Relaxed point defects in Na3PS4 (P-421c)

Each is one defect in a periodic cell, named by the atoms that it adds and removes. Nearby atoms may have rearranged, and its site needn't be the most stable one. Unless it was free, the lattice is the bulk crystal's, which may come from another functional.

One S vacancy (Na18P6S23, charge +2), relaxed in r2SCAN:
47
Lattice="6.929 -6.929 0 6.929 0 -7.1043 6.929 6.929 7.1043" pbc="T T T"
S 12.569 -5.847 -4.746
S 8.322 -0.947 -4.698
Na 13.685 -3.406 -4.045
Na 10.296 -3.513 -3.743
P 13.813 -0.033 -3.557
P 6.985 0.111 -3.549
Na 10.506 3.539 -3.282
Na 3.441 -0.158 -3.107
Na 10.417 0.101 -2.931
S 8.035 1.5 -2.452
S 12.749 -1.329 -2.352
S 7.976 -5.688 -2.317
S 5.985 -1.172 -2.291
S 11.478 -4.817 -1.148
S 9.296 -2.23 -1.147
S 16.323 -2.104 -1.108
S 11.462 2.136 -1.069
Na 6.697 -3.534 -0.755
Na 13.852 3.454 -0.63
Na 14.033 -3.408 -0.546
P 10.782 -3.193 -0.323
P 17.263 3.389 -0.053
Na 13.92 0.168 0.026
Na 13.669 6.694 -0.021
Na 7.016 0.125 0.056
P 10.42 3.493 0.069
Na 3.488 -0.21 0.594
Na 17.278 -0.001 0.617
Na 10.414 0.131 0.733
S 4.781 -2.536 1.101
S 15.903 2.4 1.124
S 11.693 -2.413 1.217
S 9.069 2.463 1.227
S 11.741 4.545 1.238
S 15.139 -1.042 2.344
S 8.199 -1.107 2.368
S 5.562 1.03 2.368
S 12.521 1.056 2.424
Na 13.852 3.505 2.868
Na 7.071 3.42 3.054
P 13.837 -0.032 3.555
Na 10.438 3.378 3.564
Na 10.354 -0.004 4.181
S 12.753 -1.408 4.641
S 7.948 1.268 4.697
S 11.342 2.028 5.901
S 9.337 4.747 5.88

One interstitial P atom (Na18P7S24, charge +3), loosely relaxed in r2SCAN:
49
Lattice="6.929 -6.929 0 6.929 0 -7.1043 6.929 6.929 7.1043" pbc="T T T"
S 12.451 -5.825 -4.557
S 8.25 -0.937 -4.597
Na 13.708 -3.411 -4.249
Na 10.282 -3.57 -3.805
P 13.896 -0.039 -3.549
P 6.832 -0.01 -3.435
Na 10.386 3.362 -3.32
Na 3.396 -0.241 -3.202
Na 10.167 0.01 -2.742
S 8.109 -5.521 -2.507
S 5.793 -1.464 -2.44
S 12.729 -1.269 -2.436
S 7.782 1.216 -2.072
S 16.528 -1.987 -1.25
S 9.396 -2.273 -1.061
S 11.535 2.173 -1.118
Na 6.856 -3.64 -0.796
Na 14.25 -3.149 -0.785
S 11.514 -4.949 -0.744
Na 13.866 3.672 -0.6
Na 6.799 -0.579 -0.091
Na 20.445 0.057 0.037
Na 13.801 0.46 -0.033
P 10.575 3.627 -0.003
P 10.151 -3.595 0.201
Na 3.073 -0.285 0.433
Na 17.257 0.064 0.59
Na 10.281 0.305 0.656
S 4.73 -2.459 1.019
P 5.836 2.253 1.008
S 15.903 2.455 1.007
S 11.916 4.692 1.108
S 9.219 2.716 1.212
S 8.891 -4.618 1.33
S 11.76 -2.782 1.371
S 15.091 -0.868 2.122
S 8.172 -1.009 2.267
S 12.469 1.147 2.382
S 5.216 0.867 2.454
Na 13.952 3.517 2.802
Na 7.659 3.802 3.39
P 13.891 0.116 3.451
Na 10.904 3.366 3.475
Na 10.469 0.038 4.138
S 12.919 -1.222 4.647
S 7.954 1.346 4.581
S 9.379 4.629 5.65
S 11.448 1.973 5.922
P 10.372 3.376 6.944

One interstitial P atom (Na18P7S24, charge +2, atomic moments summing to 0.5 μB), loosely relaxed in r2SCAN:
49
Lattice="6.929 -6.929 0 6.929 0 -7.1043 6.929 6.929 7.1043" pbc="T T T"
S 8.226 -1.006 -4.75
S 12.465 -5.849 -4.672
Na 13.729 -3.412 -4.34
Na 10.358 -3.718 -3.682
P 6.878 -0.013 -3.574
P 13.859 -0.056 -3.493
Na 10.048 3.073 -3.306
Na 3.427 -0.133 -3.116
Na 10.19 -0.228 -2.817
S 8.067 -5.498 -2.501
S 5.845 -1.386 -2.459
S 12.772 -1.361 -2.386
S 7.914 1.253 -2.31
S 16.43 -2.092 -1.225
S 11.419 -4.761 -1.059
S 11.527 2.139 -1.141
S 9.339 -2.09 -0.926
Na 6.871 -3.484 -0.765
Na 14.113 -3.411 -0.805
Na 13.869 3.616 -0.583
Na 6.696 -0.157 -0.128
Na 13.822 0.316 -0.006
P 10.564 3.56 -0.006
P 10.169 -3.626 0.07
Na 3.193 -0.15 0.391
Na 17.301 0.028 0.544
Na 10.333 0.216 0.617
S 4.733 -2.411 1.038
S 15.952 2.438 1.025
S 8.817 -4.688 1.113
S 11.91 4.662 1.069
S 9.265 2.629 1.256
S 11.479 -2.784 1.599
P 5.974 2.614 1.614
S 8.079 -0.946 2.218
S 15.156 -0.86 2.177
S 12.479 1.124 2.367
S 5.209 0.921 2.58
Na 13.969 3.492 2.797
P 13.897 0.115 3.459
Na 10.943 3.403 3.474
Na 7.778 3.812 3.49
Na 10.459 -0.058 4.122
S 12.933 -1.229 4.654
S 7.968 1.283 4.668
S 9.387 4.675 5.694
S 11.471 2.033 5.905
P 10.391 3.408 6.967
Na 13.659 0.136 7.051

S in place of one Na atom (Na17P6S25, charge +1), loosely relaxed in r2SCAN:
48
Lattice="6.929 -6.929 0 6.929 0 -7.1043 6.929 6.929 7.1043" pbc="T T T"
S 8.151 -0.969 -4.789
S 12.468 -5.796 -4.654
Na 10.936 -3.581 -3.583
P 13.671 -0.059 -3.484
P 6.854 0.026 -3.547
Na 10.281 0.003 -3.059
Na 3.392 -0.022 -2.964
S 5.783 -1.357 -2.448
S 12.68 -1.361 -2.341
S 7.939 1.181 -2.272
S 7.939 -5.654 -2.243
S 11.426 2.146 -1.162
S 9.332 -2.207 -1.074
S 16.276 -2.092 -1.099
S 11.314 -4.935 -0.902
Na 13.911 -3.549 -0.88
Na 6.739 -3.427 -0.803
Na 13.817 3.418 -0.548
Na 6.684 -0.032 -0.054
Na 20.439 -0.073 0.036
P 17.206 3.436 -0.031
P 10.404 3.479 0.031
P 10.51 -3.352 0.07
Na 13.942 -0.067 0.065
Na 3.098 -0.133 0.44
Na 10.467 0.067 0.5
Na 17.277 -0.005 0.724
S 4.59 -2.323 1.093
S 11.915 -2.332 1.098
S 9.105 2.418 1.207
S 15.918 2.39 1.166
S 11.764 4.51 1.165
S 9.274 -4.2 1.724
S 7.589 -3.078 1.863
S 8.231 -1.101 2.348
S 15.198 -1.015 2.442
S 5.537 0.979 2.381
S 12.542 1.056 2.448
Na 7.081 3.427 2.914
Na 13.998 3.464 2.928
Na 10.594 3.497 3.542
P 13.855 -0.004 3.611
Na 3.832 3.75 3.82
Na 10.49 0.069 4.277
S 7.975 1.172 4.635
S 12.799 -1.379 4.72
S 9.23 4.639 5.792
S 11.378 2.078 5.99

S in place of one Na atom (Na17P6S25, charge +3), loosely relaxed in r2SCAN:
48
Lattice="6.929 -6.929 0 6.929 0 -7.1043 6.929 6.929 7.1043" pbc="T T T"
S 12.674 -5.656 -4.804
S 13.802 -3.418 -4.82
S 8.326 -0.926 -4.698
P 7.055 0.195 -3.554
P 13.64 -0.143 -3.472
Na 10.454 -3.336 -3.279
Na 10.215 3.323 -3.324
Na 3.421 -0.044 -3.242
Na 10.366 0.128 -2.809
S 8.101 -5.697 -2.403
S 5.858 -0.995 -2.43
S 8.037 1.56 -2.43
S 12.59 -1.387 -2.27
Na 6.885 -3.44 -1.248
S 16.28 -2.162 -1.137
S 11.534 2.175 -1.126
S 9.173 -1.833 -1.031
S 10.964 -4.675 -0.737
Na 13.824 -3.436 -0.701
Na 13.964 3.509 -0.702
Na 13.892 0.007 0.028
Na 7.159 0.126 -0.024
P 17.537 3.165 0.03
P 10.416 3.458 0.032
P 10.111 -3.118 0.201
Na 17.247 -0.144 0.51
Na 10.583 0.181 0.591
Na 3.476 -0.047 0.751
S 5.315 -2.565 1.003
S 8.465 -4.32 1.128
S 9.063 2.382 1.164
S 11.726 4.516 1.222
S 16.31 2.369 1.395
S 11.322 -2.296 1.556
S 15.178 -1.12 2.313
S 7.982 -1.33 2.408
S 5.517 0.941 2.391
S 12.595 1.042 2.426
Na 13.937 3.483 2.654
Na 6.882 3.4 2.904
P 13.928 -0.056 3.535
Na 10.463 3.285 3.491
Na 10.495 -0.263 4.066
S 8.02 1.063 4.609
S 12.931 -1.402 4.723
S 11.512 1.849 5.927
S 9.796 4.721 6.156
Na 13.742 0.03 7.016

S in place of one Na atom (Na17P6S25, charge -1), relaxed in r2SCAN:
48
Lattice="6.929 -6.929 0 6.929 0 -7.1043 6.929 6.929 7.1043" pbc="T T T"
S 12.604 -5.749 -4.643
S 8.211 -1.144 -4.614
Na 13.876 -3.359 -4.139
Na 10.335 -3.565 -3.641
P 6.976 0.071 -3.504
P 13.828 0.054 -3.535
Na 10.314 3.363 -3.39
Na 3.542 -0.124 -3.167
Na 10.38 -0.105 -3.078
S 8.226 -5.442 -2.66
S 8.11 1.37 -2.377
S 12.819 -1.275 -2.327
S 5.883 -1.121 -2.277
S 11.415 -4.789 -1.067
S 9.298 -2.192 -1.088
S 16.318 -2.05 -1.104
S 11.546 2.345 -1.035
Na 13.833 -3.466 -0.62
Na 6.869 -4.649 -0.186
Na 14.229 0.028 -0.069
Na 13.916 3.709 -0.017
P 10.399 -3.442 0.087
Na 6.795 -0.191 0.097
P 10.333 3.515 0.128
Na 2.765 -0.016 0.311
Na 10.437 0.03 0.407
Na 17.864 0.048 0.417
S 4.911 -2.484 0.944
S 16.225 2.32 0.957
S 8.912 2.354 1.064
S 11.73 -2.348 1.228
S 9.148 -4.456 1.362
S 11.433 4.458 1.556
S 12.74 1.123 2.115
S 15.257 -1.091 2.321
S 8.258 -0.975 2.428
S 5.53 1.012 2.401
Na 6.78 3.472 2.974
P 14.07 0.201 3.331
Na 9.909 3.333 3.507
Na 13.487 3.542 3.472
Na 10.319 0.069 4.062
S 12.86 -0.999 4.661
S 7.911 1.427 4.701
S 11.485 2.221 5.518
S 9.372 4.743 5.788
S 6.501 6.331 6.562
P 10.513 3.445 6.856

P in place of one Na atom (Na17P7S24, charge +4), loosely relaxed in r2SCAN:
48
Lattice="6.929 -6.929 0 6.929 0 -7.1043 6.929 6.929 7.1043" pbc="T T T"
P 13.836 -6.891 -7.05
P 10.416 -3.48 -6.898
S 11.729 -2.353 -5.819
S 12.716 -5.865 -5.625
S 8.082 -0.976 -5.649
Na 13.997 -3.276 -4.236
P 6.987 0.048 -4.04
Na 10.62 -3.296 -3.511
S 8.079 1.313 -2.968
S 5.965 -1.244 -2.931
Na 10.598 0.006 -2.826
Na 3.461 -0.077 -2.738
S 12.902 -1.35 -2.441
S 7.92 -5.77 -1.396
S 16.352 -2.319 -1.382
S 11.527 -4.758 -1.33
S 9.352 -2.111 -1.344
S 11.519 2.013 -1.086
Na 13.884 -3.353 -0.721
Na 13.969 3.262 -0.579
Na 6.868 -3.154 -0.499
P 10.458 -3.399 -0.179
Na 13.53 0.002 -0.069
P 10.363 3.357 -0.064
Na 7.054 0.326 -0.016
Na 17.044 -0.118 0.452
Na 10.305 -0.016 0.619
Na 3.69 0.102 0.564
S 9.131 -4.439 0.991
S 11.751 -2.371 1.05
S 8.952 2.388 1.05
S 11.555 4.431 1.222
S 16.055 2.39 1.434
S 8.257 -0.946 2.264
S 5.563 1.061 2.381
Na 13.763 3.438 2.73
Na 6.938 3.341 2.752
S 15.062 -1.061 3.045
S 12.468 0.98 3.027
Na 3.553 3.183 3.405
P 6.946 0.027 3.499
Na 10.182 3.191 3.649
P 13.778 -0.019 4.144
Na 10.184 -0.162 4.177
S 7.982 1.342 4.7
S 12.775 -1.133 5.796
S 9.392 4.682 6.036
S 11.439 2.13 6.129
